Relaxed crystal structures

Cu2GeBr4 (Cmmm), relaxed in r2SCAN+rVV10:
{"group": "Cmmm", "cell": {"a": 10.724, "b": 8.038, "c": 4.115}, "sites": [["Ge", "2a", 0, 0, 0], ["Cu", "4h", 0.3744, 0, 0.5], ["Br", "4g", 0.2581, 0, 0], ["Br", "4j", 0, 0.2423, 0.5]]}

K2GeBr6 (Fm-3m), relaxed in r2SCAN+rVV10:
{"group": "Fm-3m", "cell": {"a": 10.26}, "sites": [["K", "8c", 0.25, 0.25, 0.25], ["Ge", "4a", 0, 0, 0], ["Br", "24e", 0.2421, 0, 0]]}

RbGeBr3 (Imma), relaxed in r2SCAN+rVV10:
{"group": "Imma", "cell": {"a": 7.666, "b": 10.816, "c": 7.773}, "sites": [["Rb", "4e", 0, 0.25, 0.5049], ["Ge", "4a", 0, 0, 0], ["Br", "4e", 0, 0.25, 0.0593], ["Br", "8g", 0.25, -0.0308, 0.25]]}

RbGeBr3 (I4/mcm), relaxed in r2SCAN+rVV10:
{"group": "I4/mcm", "cell": {"a": 7.629, "c": 11.049}, "sites": [["Rb", "4b", 0, 0.5, 0.25], ["Ge", "4c", 0, 0, 0], ["Br", "4a", 0, 0, 0.25], ["Br", "8h", 0.2039, 0.7039, 0]]}

KGeBr3 (I4/mcm), relaxed in r2SCAN+rVV10:
{"group": "I4/mcm", "cell": {"a": 7.525, "c": 11.036}, "sites": [["K", "4b", 0, 0.5, 0.25], ["Ge", "4c", 0, 0, 0], ["Br", "4a", 0, 0, 0.25], ["Br", "8h", 0.185, 0.685, 0]]}

KGeBr3 (Imma), relaxed in r2SCAN+rVV10:
{"group": "Imma", "cell": {"a": 7.625, "b": 10.661, "c": 7.699}, "sites": [["K", "4e", 0, 0.25, 0.5164], ["Ge", "4a", 0, 0, 0], ["Br", "4e", 0, 0.25, 0.0932], ["Br", "8g", 0.25, -0.049, 0.25]]}

KGeBr3 (Cmcm), relaxed in r2SCAN+rVV10:
{"group": "Cmcm", "cell": {"a": 4.118, "b": 13.604, "c": 10.563}, "sites": [["K", "4c", 0, 0.2528, 0.25], ["Ge", "4a", 0, 0, 0], ["Br", "4c", 0, 0.9394, 0.25], ["Br", "8f", 0, 0.6373, 0.049]]}

NaGeBr3 (Cmcm), relaxed in r2SCAN+rVV10:
{"group": "Cmcm", "cell": {"a": 3.994, "b": 13.15, "c": 10.273}, "sites": [["Na", "4c", 0, 0.2516, 0.25], ["Ge", "4a", 0, 0, 0], ["Br", "4c", 0, 0.9153, 0.25], ["Br", "8f", 0, 0.6407, 0.0651]]}

NaGeBr3 (Cmc21), relaxed in r2SCAN+rVV10:
{"group": "Cmc2_1", "cell": {"a": 3.987, "b": 13.392, "c": 10.353}, "sites": [["Na", "4a", 0, 0.2407, 0.25], ["Ge", "4a", 0, 0.9756, 0.0363], ["Br", "4a", 0, 0.904, 0.263], ["Br", "4a", 0, 0.6144, 0.0975], ["Br", "4a", 0, 0.3356, 0.9641]]}

NaGeBr3 (Cc), relaxed in r2SCAN+rVV10:
{"group": "Cc", "cell": {"a": 4.084, "b": 13.292, "c": 10.378, "beta": 89.88}, "sites": [["Na", "4a", 0, 0.2423, 0.25], ["Ge", "4a", 0.0477, 0.9761, 0.0361], ["Br", "4a", 0.0089, 0.9033, 0.2627], ["Br", "4a", -0.0296, 0.6154, 0.0982], ["Br", "4a", -0.033, 0.3357, 0.9641]]}

Na2GeBr4 (Cmmm), relaxed in r2SCAN+rVV10:
{"group": "Cmmm", "cell": {"a": 11.73, "b": 8.312, "c": 4.078}, "sites": [["Ge", "2a", 0, 0, 0], ["Na", "4f", 0.25, 0.25, 0.5], ["Br", "4g", 0.2405, 0, 0], ["Br", "4j", 0, 0.2369, 0.5]]}

Na3Ge2Br7 (C2/m), relaxed in r2SCAN+rVV10:
{"group": "C2/m", "cell": {"a": 13.657, "b": 4.055, "c": 13.017, "beta": 108.45}, "sites": [["Na", "4i", 0.3034, 0, 0.1496], ["Na", "2a", 0, 0, 0], ["Ge", "4i", 0.1062, 0, 0.4105], ["Br", "4i", 0.3456, 0, 0.943], ["Br", "4i", 0.2821, 0, 0.6411], ["Br", "4i", 0.9687, 0, 0.2257], ["Br", "2d", 0, 0.5, 0.5]]}

KGeBr3 (Cmc21), relaxed in r2SCAN+rVV10:
{"group": "Cmc2_1", "cell": {"a": 4.13, "b": 13.588, "c": 10.733}, "sites": [["K", "4a", 0, 0.2483, 0.25], ["Ge", "4a", 0, 0.9902, 0.0142], ["Br", "4a", 0, 0.9359, 0.2405], ["Br", "4a", 0, 0.6292, 0.0545], ["Br", "4a", 0, 0.3539, 0.9561]]}

RbGeBr3 (P4/mbm), relaxed in r2SCAN+rVV10:
{"group": "P4/mbm", "cell": {"a": 7.629, "c": 5.526}, "sites": [["Rb", "2c", 0, 0.5, 0.5], ["Ge", "2a", 0, 0, 0], ["Br", "2b", 0, 0, 0.5], ["Br", "4g", 0.2033, 0.7033, 0]]}
